Relaxed structures from a DFT study of these cases:
- bis(ethylbenzene)molybdenum adsorbed on a full inhibitor layer of acetylacetone (enol) (bound by Hacac + OH* → C5H7O2* + H2O; 3.6 per nm²) on amorphous Al2O3 with 7.2 OH per nm²
- the reaction [C5H7O2]* + Mo(PhEt)2 → [C5H7O2]Mo(PhEt)* + PhEt (Mo(PhEt)2 = bis(ethylbenzene)molybdenum) at a full inhibitor layer of acetylacetone (enol) (bound by Hacac + OH* → C5H7O2* + H2O; 3.6 per nm²) on amorphous Al2O3 with 7.2 OH per nm²
- the reaction O-H* + Mo(PhEt)2 → O-Mo(PhEt)(PhEt·H)* (Mo(PhEt)2 = bis(ethylbenzene)molybdenum) at a full inhibitor layer of acetylacetone (enol) (bound by Hacac + OH* → C5H7O2* + H2O; 3.6 per nm²) on amorphous Al2O3 with 7.2 OH per nm²
- bis(ethylbenzene)molybdenum adsorbed on a full inhibitor layer of acetylacetone (enol) (bound by Hacac + OH* → C5H7O2* + H2O; 3.6 per nm²), less one molecule per cell, on amorphous Al2O3 with 7.2 OH per nm²
- the reaction [C5H7O2]* + Mo(PhEt)2 → [C5H7O2]Mo(PhEt)* + PhEt (Mo(PhEt)2 = bis(ethylbenzene)molybdenum) at a full inhibitor layer of acetylacetone (enol) (bound by Hacac + OH* → C5H7O2* + H2O; 3.6 per nm²), less one molecule per cell, on amorphous Al2O3 with 7.2 OH per nm²
- the reaction O-H* + Mo(PhEt)2 → O-Mo(PhEt)(PhEt·H)* (Mo(PhEt)2 = bis(ethylbenzene)molybdenum) at a full inhibitor layer of acetylacetone (enol) (bound by Hacac + OH* → C5H7O2* + H2O; 3.6 per nm²), less one molecule per cell, on amorphous Al2O3 with 7.2 OH per nm²

They can include metastable forms and reference structures, such as a clean host or a free molecule. Learned potentials proposed many of the starting structures, and made any amorphous part.

A slab (Al36C36H58MoO65), relaxed in r2SCAN+rVV10 with the first 52 atoms held:
196
Lattice="10.3634 0 0 -0.0736 10.699 0 0 0 32.5" pbc="T T F"
H 0.559 4.656 6
H 9.607 0.713 6.199
H 5.632 10.403 6.731
O 0.467 5.129 6.829
O 9.748 10.666 6.761
H 9.216 6.821 7.071
O 5.081 10.394 7.52
H 5.85 3.325 7.611
H 1.074 0.032 7.696
O 8.667 6.339 7.703
O 9.895 2.857 7.856
O 7.309 9.059 7.923
O 7.394 1.112 8.008
O 5.21 2.731 8.013
O 2.407 3.369 8.13
Al 9.449 4.684 8.081
Al 1.776 5.05 8.104
O 2.843 6.349 8.106
Al 8.641 10.293 8.097
O 1.708 0.529 8.281
Al 1.059 2.227 8.485
Al 5.694 1.061 8.626
O 7.882 4.029 8.639
O 9.609 8.793 8.656
Al 8.473 2.212 8.85
Al 5.698 9.097 8.78
Al 8.071 7.672 8.858
O 3.776 9.044 9.201
Al 3.864 3.176 9.336
O 0.419 4.942 9.326
O 9.387 0.712 9.424
Al 3.141 7.388 9.432
O 4.031 1.361 9.509
O 6.329 7.542 9.528
Al 2.936 10.63 9.5
O 5.972 10.427 9.972
Al 6.879 4.149 10.114
O 0.801 2.328 10.245
O 5.134 4.168 10.174
Al 10.305 8.272 10.16
O 1.593 7.613 10.329
O 9.011 7.104 10.36
O 7.605 2.534 10.503
O 2.728 4.054 10.619
Al 0.226 0.58 10.739
O 4.096 6.629 10.674
Al 0.954 4.024 10.781
O 1.936 10.629 10.955
O 7.274 5.504 11.122
Al 5.875 6.843 11.183
O 9.971 9.604 11.252
Al 4.009 4.947 11.604
Al 5.984 10.045 11.618
Al 8.881 5.944 11.734
O 10.012 4.561 11.904
Al 7.982 1.842 12.071
Al 1.964 7.276 12.074
O 9.612 1.211 12.233
O 6.491 8.408 12.214
O 6.806 0.629 12.53
O 2.473 5.654 12.515
O 4.477 10.333 12.472
O 5.236 5.976 12.617
O 0.238 7.405 12.61
Al 2.677 10.378 12.607
O 4.578 3.54 12.754
Al 10.031 9.124 12.901
O 7.741 3.224 13.148
O 2.609 8.601 13.077
O 2.642 1.184 13.433
O 8.584 5.86 13.608
Al 6.088 3.337 13.748
Al 3.593 2.521 13.832
Al 9.486 4.226 13.789
O 0.533 10.295 13.826
Al 5.467 0.208 13.923
O 0.289 2.852 13.949
Al 10.15 1.142 13.987
O 8.854 8.44 13.996
Al 7.113 8.465 13.955
Al 2.26 5.242 14.216
Al 5.175 6.107 14.316
H 1.152 3.091 14.383
Al 10 6.951 14.356
O 5.217 1.868 14.488
O 0.554 5.426 14.461
O 6.724 10.026 14.71
O 2.683 3.669 14.758
O 3.486 6.499 14.782
O 6.035 4.661 14.914
O 6.505 7.115 14.893
O 8.668 1.276 15.018
Al 2.919 8.208 14.957
H 0.744 9.014 15.026
O 4.194 9.532 14.995
O 1.059 8.085 15.155
Al 7.578 5.561 15.4
O 8.667 4.058 15.525
H 1.903 10.667 15.559
H 4.68 9.457 15.832
O 9.112 6.632 16.015
Al 7.745 0.149 16.075
H 3.308 0.922 16.189
O 0.362 1.624 16.152
Al 9.039 2.528 16.408
C 2.364 0.446 16.45
H 5.305 2.122 16.624
H 1.313 6.74 16.644
O 9.075 9.832 16.627
H 0.892 5.04 16.73
H 3.164 5.314 16.805
C 1.398 1.465 16.891
O 3.136 8.121 16.955
H 4.763 5.948 17.105
C 9.682 6.294 17.148
O 6.452 9.86 17.109
O 6.922 5.766 17.199
C 0.749 6.013 17.203
H 2.486 10.427 17.248
O 7.837 1.545 17.388
C 3.764 5.857 17.531
H 0.768 8.657 17.513
C 5.113 2.123 17.689
H 4.598 0.049 17.772
C 9.162 9.394 17.828
O 9.924 3.375 17.874
C 3.238 7.222 17.872
C 1.599 2.208 18.044
H 5.777 4.179 17.952
H 1.083 5.985 18.23
C 6.758 9.338 18.234
C 4.763 0.947 18.335
C 7.573 5.955 18.273
C 8.942 6.159 18.293
C 0.152 9.073 18.307
C 5.444 3.284 18.449
H 3.835 5.244 18.425
C 0.677 3.156 18.457
H 5.532 7.7 18.493
H 2.492 2.044 18.626
H 0.648 9.998 18.613
C 8.071 9.218 18.674
H 4.721 9.187 18.868
C 5.666 8.67 18.971
H 9.459 6.091 19.237
C 2.922 7.38 19.226
H 0.138 8.415 19.173
Mo 6.72 1.739 19.291
H 9.938 0.839 19.357
H 2.001 4.447 19.523
H 5.815 5.921 19.517
C 6.893 5.828 19.598
H 8.246 8.782 19.643
O 2.57 9.699 19.563
C 4.683 0.901 19.749
C 1.043 3.95 19.687
H 9.047 3.233 19.803
C 5.092 3.283 19.826
H 3.001 6.472 19.812
H 0.291 4.688 19.948
H 7.141 4.839 19.99
C 2.565 8.53 19.977
H 5.904 8.501 20.019
C 8.681 2.322 20.246
H 4.317 10.687 20.234
H 7.279 6.572 20.294
C 9.667 1.181 20.362
H 5.174 4.187 20.414
C 4.623 2.131 20.462
H 1.179 3.273 20.532
H 0.26 1.505 20.802
C 9.15 0.038 21.157
C 7.633 2.458 21.182
H 9.737 9.887 21.284
C 2.202 8.285 21.437
C 7.063 1.22 21.568
H 7.269 3.406 21.555
H 1.798 7.286 21.613
C 7.91 0.028 21.667
H 8.524 7.961 21.686
H 2.784 0.547 21.827
H 1.485 9.038 21.764
C 4.13 2.238 21.884
H 3.339 2.999 21.867
H 6.335 9.246 21.924
H 3.097 8.399 22.056
H 6.213 1.215 22.233
C 7.255 9.568 22.43
C 3.565 0.955 22.472
H 4.906 2.66 22.534
H 4.33 0.183 22.579
C 8.18 8.378 22.636
H 7.674 7.582 23.184
H 9.069 8.664 23.203
H 6.919 9.935 23.408
H 3.141 1.141 23.46

A slab (Al36C36H58MoO65), relaxed in r2SCAN+rVV10 with the first 52 atoms held:
196
Lattice="10.3634 0 0 -0.0736 10.699 0 0 0 32.5" pbc="T T F"
H 0.559 4.656 6
H 9.607 0.713 6.199
H 5.632 10.403 6.731
O 0.467 5.129 6.829
O 9.748 10.666 6.761
H 9.216 6.821 7.071
O 5.081 10.394 7.52
H 5.85 3.325 7.611
H 1.074 0.032 7.696
O 8.667 6.339 7.703
O 9.895 2.857 7.856
O 7.309 9.059 7.923
O 7.394 1.112 8.008
O 5.21 2.731 8.013
O 2.407 3.369 8.13
Al 9.449 4.684 8.081
Al 1.776 5.05 8.104
O 2.843 6.349 8.106
Al 8.641 10.293 8.097
O 1.708 0.529 8.281
Al 1.059 2.227 8.485
Al 5.694 1.061 8.626
O 7.882 4.029 8.639
O 9.609 8.793 8.656
Al 8.473 2.212 8.85
Al 5.698 9.097 8.78
Al 8.071 7.672 8.858
O 3.776 9.044 9.201
Al 3.864 3.176 9.336
O 0.419 4.942 9.326
O 9.387 0.712 9.424
Al 3.141 7.388 9.432
O 4.031 1.361 9.509
O 6.329 7.542 9.528
Al 2.936 10.63 9.5
O 5.972 10.427 9.972
Al 6.879 4.149 10.114
O 0.801 2.328 10.245
O 5.134 4.168 10.174
Al 10.305 8.272 10.16
O 1.593 7.613 10.329
O 9.011 7.104 10.36
O 7.605 2.534 10.503
O 2.728 4.054 10.619
Al 0.226 0.58 10.739
O 4.096 6.629 10.674
Al 0.954 4.024 10.781
O 1.936 10.629 10.955
O 7.274 5.504 11.122
Al 5.875 6.843 11.183
O 9.971 9.604 11.252
Al 4.009 4.947 11.604
Al 5.988 10.047 11.62
Al 8.879 5.944 11.732
O 10.018 4.568 11.908
Al 7.971 1.846 12.071
Al 1.969 7.277 12.078
O 9.603 1.216 12.217
O 6.5 8.404 12.205
O 6.788 0.645 12.527
O 2.47 5.651 12.519
O 4.474 10.31 12.471
O 5.235 5.974 12.615
O 0.247 7.413 12.621
Al 2.677 10.371 12.608
O 4.58 3.538 12.758
Al 10.038 9.131 12.904
O 7.74 3.232 13.144
O 2.61 8.598 13.088
O 2.664 1.176 13.436
O 8.593 5.874 13.603
Al 3.597 2.522 13.839
Al 6.089 3.331 13.751
Al 9.49 4.236 13.79
O 0.534 10.313 13.824
Al 5.43 0.198 13.931
O 0.291 2.855 13.944
Al 7.117 8.455 13.944
Al 10.13 1.152 13.96
O 8.859 8.454 14.003
Al 2.261 5.244 14.224
Al 5.173 6.102 14.314
H 1.153 3.088 14.384
Al 10.005 6.961 14.359
O 5.217 1.867 14.504
O 0.559 5.438 14.492
O 6.705 10.011 14.678
O 2.68 3.667 14.759
O 3.488 6.5 14.779
O 6.033 4.658 14.914
O 6.505 7.109 14.889
O 8.657 1.274 14.98
Al 2.924 8.207 14.978
H 0.759 9.036 15.034
O 4.159 9.57 15.033
O 1.066 8.107 15.174
Al 7.568 5.566 15.406
O 8.663 4.076 15.51
H 1.963 0.117 15.581
H 4.666 9.495 15.862
Al 7.692 0.169 16.029
O 9.087 6.668 16.009
O 0.306 1.691 16.202
H 3.272 1.032 16.304
Al 8.993 2.548 16.396
C 2.316 0.554 16.508
H 5.313 2.029 16.706
H 1.284 6.854 16.722
O 9.004 9.879 16.71
H 3.111 5.252 16.797
H 0.806 5.174 16.85
C 1.331 1.558 16.959
H 4.756 5.805 17.02
O 3.18 8.06 16.976
O 6.394 9.947 17.081
O 6.932 5.717 17.216
C 9.627 6.476 17.182
O 7.8 1.55 17.305
C 0.683 6.164 17.293
H 2.399 10.486 17.27
C 3.776 5.758 17.492
H 4.378 0.037 17.849
C 5.193 2.01 17.782
H 0.561 8.699 17.76
O 9.767 3.419 17.93
C 3.308 7.14 17.872
C 9.074 9.722 17.969
C 1.482 2.305 18.118
H 6.105 3.965 18.055
C 7.527 6.076 18.28
H 0.992 6.163 18.329
C 8.852 6.475 18.318
C 4.692 0.893 18.415
H 3.865 5.128 18.375
C 6.64 9.77 18.354
C 0.517 3.227 18.521
H 5.83 7.867 18.546
C 0.034 9.315 18.486
C 5.678 3.109 18.555
H 0.651 10.207 18.606
H 2.377 2.18 18.713
H 4.667 9.118 18.848
C 7.977 9.884 18.854
C 5.696 8.838 19.027
C 3.039 7.282 19.237
Mo 6.871 1.298 19.308
H 9.347 6.526 19.277
H 5.776 5.86 19.521
H -0.018 8.834 19.459
H 1.767 4.591 19.591
C 6.859 5.898 19.609
O 2.554 9.577 19.599
C 0.835 4.043 19.748
C 4.671 0.816 19.828
H 3.163 6.373 19.815
H 8.158 9.499 19.843
H 0.106 0.761 19.893
C 5.383 3.12 19.924
H 0.035 4.743 19.978
H 7.234 4.962 20.033
C 2.644 8.409 20.005
H 5.874 8.744 20.097
H 9.06 2.98 20.158
H 7.15 6.703 20.283
H 4.193 10.634 20.292
C 8.779 1.986 20.472
H 5.592 3.992 20.524
C 4.842 2.002 20.572
H 0.994 3.383 20.603
C 9.924 1.049 20.794
C 7.634 1.913 21.294
H 0.316 1.588 21.395
C 2.374 8.123 21.479
C 7.211 0.598 21.616
H 1.719 7.258 21.612
C 9.446 10.532 21.558
H 7.13 2.794 21.667
H 9.185 7.653 21.763
H 10.227 9.82 21.797
H 2.74 0.784 21.922
C 8.169 10.289 21.889
C 4.456 2.109 22.023
H 3.316 7.893 21.988
H 6.86 8.628 21.975
H 1.931 8.998 21.951
H 3.888 3.041 22.119
H 6.294 0.459 22.176
H 4.179 0.017 22.575
C 3.617 0.953 22.551
C 7.704 9.024 22.557
H 5.344 2.252 22.651
C 8.755 7.94 22.728
H 8.323 7.048 23.184
H 9.577 8.274 23.364
H 7.27 9.278 23.534
H 3.28 1.162 23.567

A slab (Al36C20H38O65), relaxed in r2SCAN+rVV10 with the first 52 atoms held:
159
Lattice="10.3634 0 0 -0.0736 10.699 0 0 0 30" pbc="T T F"
H 0.559 4.656 6
H 9.607 0.713 6.199
H 5.632 10.403 6.731
O 0.467 5.129 6.829
O 9.748 10.666 6.761
H 9.216 6.821 7.071
O 5.081 10.394 7.52
H 5.85 3.325 7.611
H 1.074 0.032 7.696
O 8.667 6.339 7.703
O 9.895 2.857 7.856
O 7.309 9.059 7.923
O 7.394 1.112 8.008
O 5.21 2.731 8.013
O 2.407 3.369 8.13
Al 9.449 4.684 8.081
Al 1.776 5.05 8.104
O 2.843 6.349 8.106
Al 8.641 10.293 8.097
O 1.708 0.529 8.281
Al 1.059 2.227 8.485
Al 5.694 1.061 8.626
O 7.882 4.029 8.639
O 9.609 8.793 8.656
Al 8.473 2.212 8.85
Al 5.698 9.097 8.78
Al 8.071 7.672 8.858
O 3.776 9.044 9.201
Al 3.864 3.176 9.336
O 0.419 4.942 9.326
O 9.387 0.712 9.424
Al 3.141 7.388 9.432
O 4.031 1.361 9.509
O 6.329 7.542 9.528
Al 2.936 10.63 9.5
O 5.972 10.427 9.972
Al 6.879 4.149 10.114
O 0.801 2.328 10.245
O 5.134 4.168 10.174
Al 10.305 8.272 10.16
O 1.593 7.613 10.329
O 9.011 7.104 10.36
O 7.605 2.534 10.503
O 2.728 4.054 10.619
Al 0.226 0.58 10.739
O 4.096 6.629 10.674
Al 0.954 4.024 10.781
O 1.936 10.629 10.955
O 7.274 5.504 11.122
Al 5.875 6.843 11.183
O 9.971 9.604 11.252
Al 4.009 4.947 11.604
Al 5.907 10.121 11.649
Al 8.882 5.947 11.723
O 10.028 4.578 11.923
Al 8.033 1.828 12.088
Al 2.003 7.267 12.06
O 9.723 1.276 12.221
O 6.418 8.443 12.203
O 2.475 5.644 12.534
O 4.408 10.489 12.534
O 6.872 0.595 12.578
O 5.234 5.971 12.605
O 0.279 7.416 12.63
O 4.557 3.528 12.724
Al 2.553 10.412 12.69
Al 10.1 9.119 12.892
O 2.736 8.551 13.038
O 7.728 3.164 13.188
O 2.359 1.38 13.379
O 8.625 5.934 13.59
O 0.835 10.243 13.582
Al 6.057 3.29 13.741
Al 0.326 1.225 13.765
Al 3.541 2.566 13.819
Al 9.574 4.318 13.799
Al 7.116 8.445 13.886
O 0.381 2.983 14.029
O 8.874 8.545 14.005
Al 5.395 0.199 14.058
Al 2.291 5.318 14.259
Al 5.171 6.097 14.302
Al 10.015 7.004 14.392
O 5.106 1.88 14.481
H 1.216 3.26 14.503
O 0.587 5.503 14.547
O 2.745 3.757 14.796
O 3.518 6.554 14.8
O 6.519 7.107 14.839
O 6.705 9.948 14.758
O 6.036 4.651 14.857
Al 2.919 8.293 14.872
O 9.349 1.093 15.049
O 3.947 9.9 14.99
O 1.05 8.094 15.138
O 8.701 4.143 15.443
Al 7.548 5.568 15.367
H 0.625 8.884 15.521
Al 8.004 10.656 15.786
H 4.002 10.061 15.956
O 9.041 6.695 16.063
O 7.395 1.611 16.219
Al 8.99 2.565 16.17
O 9.511 9.722 16.474
O 0.417 2.56 16.729
O 3.206 8.323 16.7
H 6.709 1.752 16.876
H 2.843 3.361 16.934
H 1.49 10.614 16.923
H 1.1 7.294 17.046
H 0.884 5.566 17.079
O 6.784 5.658 17.112
H 2.917 5.786 17.181
C 9.47 6.558 17.292
O 7.137 10.023 17.412
H 4.623 5.969 17.456
C 0.555 6.502 17.545
C 9.925 10.099 17.637
H 2.857 1.826 17.773
C 0.993 2.858 17.831
C 2.481 2.854 17.832
C 3.64 6.26 17.834
C 3.517 7.752 17.799
C 1.021 10.224 17.826
O 8.521 2.936 18.001
H 1.471 9.253 18.035
O 3.96 10.65 17.963
C 7.286 5.985 18.223
C 8.62 6.372 18.362
C 7.686 10.162 18.549
H 0.775 6.467 18.61
H 1.319 0.185 18.661
H 2.884 3.313 18.735
C 9.063 10.354 18.695
H 3.533 5.875 18.848
C 0.279 3.14 19
C 9.249 3.108 19.029
C 3.711 8.505 18.95
C 3.786 9.935 18.96
H 5.793 5.022 19.414
C 6.418 5.914 19.441
H 9.049 6.413 19.352
H 5.753 6.782 19.435
H 6.232 0.309 19.739
H 6.16 9.258 19.705
H 9.481 10.596 19.663
C 6.811 10.132 19.756
H 0.823 3.337 19.914
H 3.762 7.985 19.9
H 7.487 3.466 20.188
H 3.997 0.944 20.267
C 8.535 3.222 20.346
C 3.611 10.601 20.316
H 7.01 5.939 20.353
H 2.552 10.569 20.592
H 7.387 10.122 20.68
H 8.586 2.255 20.857
H 9.003 3.96 20.997
H 4.162 10.081 21.103

A slab (Al36C36H58MoO65), relaxed in r2SCAN+rVV10 with the first 52 atoms held:
196
Lattice="10.3634 0 0 -0.0736 10.699 0 0 0 32.5" pbc="T T F"
H 0.559 4.656 6
H 9.607 0.713 6.199
H 5.632 10.403 6.731
O 0.467 5.129 6.829
O 9.748 10.666 6.761
H 9.216 6.821 7.071
O 5.081 10.394 7.52
H 5.85 3.325 7.611
H 1.074 0.032 7.696
O 8.667 6.339 7.703
O 9.895 2.857 7.856
O 7.309 9.059 7.923
O 7.394 1.112 8.008
O 5.21 2.731 8.013
O 2.407 3.369 8.13
Al 9.449 4.684 8.081
Al 1.776 5.05 8.104
O 2.843 6.349 8.106
Al 8.641 10.293 8.097
O 1.708 0.529 8.281
Al 1.059 2.227 8.485
Al 5.694 1.061 8.626
O 7.882 4.029 8.639
O 9.609 8.793 8.656
Al 8.473 2.212 8.85
Al 5.698 9.097 8.78
Al 8.071 7.672 8.858
O 3.776 9.044 9.201
Al 3.864 3.176 9.336
O 0.419 4.942 9.326
O 9.387 0.712 9.424
Al 3.141 7.388 9.432
O 4.031 1.361 9.509
O 6.329 7.542 9.528
Al 2.936 10.63 9.5
O 5.972 10.427 9.972
Al 6.879 4.149 10.114
O 0.801 2.328 10.245
O 5.134 4.168 10.174
Al 10.305 8.272 10.16
O 1.593 7.613 10.329
O 9.011 7.104 10.36
O 7.605 2.534 10.503
O 2.728 4.054 10.619
Al 0.226 0.58 10.739
O 4.096 6.629 10.674
Al 0.954 4.024 10.781
O 1.936 10.629 10.955
O 7.274 5.504 11.122
Al 5.875 6.843 11.183
O 9.971 9.604 11.252
Al 4.009 4.947 11.604
Al 5.904 10.111 11.645
Al 8.878 5.95 11.728
O 10.031 4.591 11.92
Al 8.033 1.829 12.084
Al 2.004 7.281 12.075
O 9.72 1.275 12.199
O 6.432 8.44 12.208
O 2.478 5.654 12.535
O 4.408 10.472 12.545
O 6.848 0.612 12.56
O 5.234 5.972 12.604
O 4.556 3.52 12.713
O 0.282 7.426 12.657
Al 2.548 10.402 12.691
Al 10.089 9.123 12.897
O 2.728 8.558 13.075
O 7.726 3.176 13.167
O 2.387 1.357 13.405
O 8.633 5.935 13.604
O 0.825 10.246 13.583
Al 0.308 1.226 13.749
Al 6.06 3.299 13.716
Al 3.553 2.565 13.823
Al 9.585 4.319 13.792
Al 7.121 8.443 13.901
Al 5.437 0.216 14.024
O 0.406 2.99 13.965
O 8.885 8.552 14.045
Al 2.297 5.322 14.257
Al 5.184 6.106 14.301
Al 10.024 7.007 14.425
O 5.131 1.882 14.485
H 1.237 3.255 14.452
O 0.597 5.508 14.567
O 6.732 9.977 14.723
O 2.754 3.762 14.787
O 6.041 4.65 14.832
O 3.528 6.57 14.797
O 9.263 1.108 14.931
O 6.526 7.107 14.856
Al 2.936 8.281 14.933
O 4.028 9.813 15.037
O 1.081 8.098 15.204
O 8.723 4.099 15.431
Al 7.558 5.535 15.376
H 0.659 8.91 15.55
Al 8.061 10.62 15.774
H 4.244 9.85 15.981
O 9.022 6.671 16.095
Al 9.077 2.529 16.165
O 7.557 1.515 16.488
O 0.543 2.296 16.506
O 9.641 9.846 16.461
H 2.875 1.45 16.552
H 2.824 5.661 16.806
O 3.285 8.299 16.891
O 6.787 5.511 17.098
H 1.059 7.233 17.068
H 3.265 3.047 17.156
H 4.523 5.737 17.194
O 7.189 9.715 17.225
H 1.624 10.236 17.172
H 7.048 1.621 17.292
H 0.818 5.513 17.278
C 9.417 6.541 17.34
C 2.727 2.124 17.395
C 1.272 2.43 17.547
C 3.524 5.981 17.567
C 0.495 6.499 17.63
C 9.946 9.949 17.709
C 3.424 7.461 17.862
O 8.89 3.007 18.012
C 1.026 9.98 18.043
C 7.269 5.79 18.234
H 3.138 1.69 18.308
C 8.551 6.316 18.391
H 1.368 9.012 18.41
C 7.654 9.664 18.409
H 3.347 5.397 18.469
H 0.697 6.568 18.698
C 8.986 9.961 18.715
C 0.745 2.803 18.786
H 1.225 10.692 18.837
C 9.739 3.011 18.966
C 3.558 7.76 19.224
H 6.251 8.292 19.171
H 5.484 1.857 19.338
H 5.466 5.893 19.348
C 6.455 5.443 19.435
H 8.965 6.375 19.388
H 6.311 4.36 19.476
C 6.71 9.236 19.472
H 5.894 9.957 19.539
H 1.403 2.826 19.645
H 9.302 9.994 19.748
H 3.66 3.519 19.753
H 3.69 6.861 19.813
O 3.416 10.109 19.779
C 3.68 8.905 20.061
C 9.195 3.231 20.344
C 5.167 2.06 20.357
H 8.872 4.269 20.449
H 6.921 5.778 20.36
H 7.192 9.124 20.442
H 8.309 2.61 20.494
H 0.644 8.978 20.544
C 4.071 2.943 20.575
H 1.045 0.756 20.677
H 9.935 3.015 21.114
H 6.433 0.526 21.243
Mo 3.452 0.985 21.326
H 1.957 4.406 21.264
C 5.647 1.248 21.417
C 4.217 8.641 21.446
C 1.358 0.121 21.514
H 4.742 7.691 21.528
C 0.928 9.44 21.481
H 4.891 9.46 21.708
C 3.556 3.138 21.899
H 3.981 5.779 21.909
C 2.536 4.203 22.172
H 3.404 8.651 22.178
C 3.228 5.481 22.642
H 0.648 7.653 22.602
C 0.934 8.698 22.63
C 5.088 1.386 22.727
C 1.596 0.757 22.782
H 2.534 6.312 22.773
H 1.37 1.807 22.92
H 1.825 3.871 22.937
C 4.121 2.398 22.966
H 5.454 0.766 23.535
H 3.747 5.31 23.587
H 3.673 2.484 23.949
C 1.303 9.291 23.861
C 1.565 10.641 23.952
H 1.303 8.687 24.763
H 4.057 0.498 25.241
H 1.822 1.661 25.203
C 1.887 0.573 25.296
C 3.241 0.188 25.895
H 1.096 0.271 25.989
H 3.24 9.805 26.02
H 3.386 0.654 26.871

A slab (Al36C28H48MoO65), relaxed in r2SCAN+rVV10 with the first 52 atoms held:
178
Lattice="10.3634 0 0 -0.0736 10.699 0 0 0 32.5" pbc="T T F"
H 0.559 4.656 6
H 9.607 0.713 6.199
H 5.632 10.403 6.731
O 0.467 5.129 6.829
O 9.748 10.666 6.761
H 9.216 6.821 7.071
O 5.081 10.394 7.52
H 5.85 3.325 7.611
H 1.074 0.032 7.696
O 8.667 6.339 7.703
O 9.895 2.857 7.856
O 7.309 9.059 7.923
O 7.394 1.112 8.008
O 5.21 2.731 8.013
O 2.407 3.369 8.13
Al 9.449 4.684 8.081
Al 1.776 5.05 8.104
O 2.843 6.349 8.106
Al 8.641 10.293 8.097
O 1.708 0.529 8.281
Al 1.059 2.227 8.485
Al 5.694 1.061 8.626
O 7.882 4.029 8.639
O 9.609 8.793 8.656
Al 8.473 2.212 8.85
Al 5.698 9.097 8.78
Al 8.071 7.672 8.858
O 3.776 9.044 9.201
Al 3.864 3.176 9.336
O 0.419 4.942 9.326
O 9.387 0.712 9.424
Al 3.141 7.388 9.432
O 4.031 1.361 9.509
O 6.329 7.542 9.528
Al 2.936 10.63 9.5
O 5.972 10.427 9.972
Al 6.879 4.149 10.114
O 0.801 2.328 10.245
O 5.134 4.168 10.174
Al 10.305 8.272 10.16
O 1.593 7.613 10.329
O 9.011 7.104 10.36
O 7.605 2.534 10.503
O 2.728 4.054 10.619
Al 0.226 0.58 10.739
O 4.096 6.629 10.674
Al 0.954 4.024 10.781
O 1.936 10.629 10.955
O 7.274 5.504 11.122
Al 5.875 6.843 11.183
O 9.971 9.604 11.252
Al 4.009 4.947 11.604
Al 5.899 10.111 11.645
Al 8.876 5.95 11.724
O 10.024 4.588 11.912
Al 8.025 1.827 12.086
Al 2.005 7.285 12.074
O 9.71 1.268 12.197
O 6.431 8.444 12.212
O 2.477 5.655 12.525
O 4.406 10.473 12.548
O 6.843 0.609 12.568
O 5.238 5.969 12.605
O 4.561 3.526 12.721
O 0.284 7.431 12.655
Al 2.546 10.407 12.694
Al 10.087 9.125 12.899
O 2.723 8.561 13.079
O 7.724 3.183 13.164
O 2.396 1.356 13.402
O 8.626 5.935 13.592
O 0.817 10.251 13.594
Al 6.063 3.312 13.727
Al 0.268 1.214 13.763
Al 3.555 2.562 13.82
Al 9.563 4.313 13.777
Al 7.123 8.456 13.906
Al 5.44 0.219 14.025
O 0.379 2.978 13.959
O 8.885 8.551 14.044
Al 2.293 5.317 14.244
Al 5.185 6.11 14.302
H 1.221 3.247 14.426
Al 10.022 7.001 14.412
O 5.14 1.887 14.491
O 0.591 5.497 14.539
O 6.728 9.984 14.749
O 2.739 3.755 14.777
O 3.523 6.561 14.785
O 9.199 1.093 14.916
O 6.042 4.658 14.859
O 6.526 7.115 14.851
Al 2.938 8.274 14.935
O 4.036 9.803 15.041
O 1.08 8.09 15.216
O 8.713 4.095 15.427
Al 7.562 5.552 15.389
H 0.663 8.89 15.587
Al 8.032 10.629 15.828
H 4.278 9.823 15.979
O 9.048 6.667 16.063
Al 9.102 2.525 16.153
H 2.814 1.134 16.303
O 0.559 2.15 16.403
O 7.62 1.52 16.609
O 9.58 9.858 16.555
H 2.916 5.518 16.798
H 3.347 2.712 16.869
O 3.298 8.251 16.876
H 1.164 7.002 16.994
C 2.769 1.826 17.146
H 0.788 5.297 17.074
O 6.802 5.644 17.12
H 4.611 5.761 17.143
C 9.485 6.48 17.293
O 7.078 9.746 17.28
H 7.088 1.592 17.404
C 1.36 2.232 17.395
H 1.565 10.147 17.429
C 3.603 5.919 17.534
C 0.557 6.273 17.517
C 3.385 7.381 17.831
C 9.843 9.88 17.821
H 3.222 1.383 18.037
O 9.093 3.147 17.967
H 5.813 3.005 18.197
C 7.292 5.997 18.237
C 0.904 9.795 18.216
H 3.512 5.334 18.447
C 8.63 6.375 18.366
H 1.172 8.756 18.423
C 7.524 9.651 18.468
C 0.942 2.687 18.644
H 0.799 6.248 18.578
C 8.863 9.89 18.801
C 9.999 3.132 18.862
H 5.666 8.838 19.107
H 1.091 10.361 19.128
C 5.683 2.687 19.227
C 3.313 7.677 19.202
H 3.641 3.413 19.347
H 5.545 6.52 19.328
H 7.669 1.815 19.448
C 6.435 5.897 19.449
H 9.063 6.409 19.355
H 1.642 2.681 19.465
C 6.578 9.243 19.536
O 3.567 10.04 19.519
H 6.087 4.87 19.576
H 3.263 6.791 19.824
H 9.17 9.846 19.838
C 6.737 2.051 19.944
C 4.449 2.947 19.898
Mo 4.908 0.796 19.997
C 3.343 8.853 19.972
C 9.625 3.616 20.235
H 8.616 4.02 20.241
H 7.026 8.52 20.219
H 6.369 10.126 20.215
H 6.972 6.205 20.345
H -0.027 4.371 20.58
H 9.673 2.785 20.944
C 4.206 2.5 21.226
C 6.52 1.625 21.279
H 2.313 3.468 21.27
H 1.784 1.03 21.461
C 3.23 8.712 21.465
H 2.542 7.912 21.744
H 7.287 1.049 21.786
C 5.252 1.799 21.906
C 2.906 2.821 21.922
H 4.203 8.479 21.913
H 2.896 9.659 21.893
C 2.072 1.615 22.338
H 3.135 3.424 22.81
H 5.088 1.408 22.904
H 1.166 1.927 22.863
H 2.633 0.959 23.005
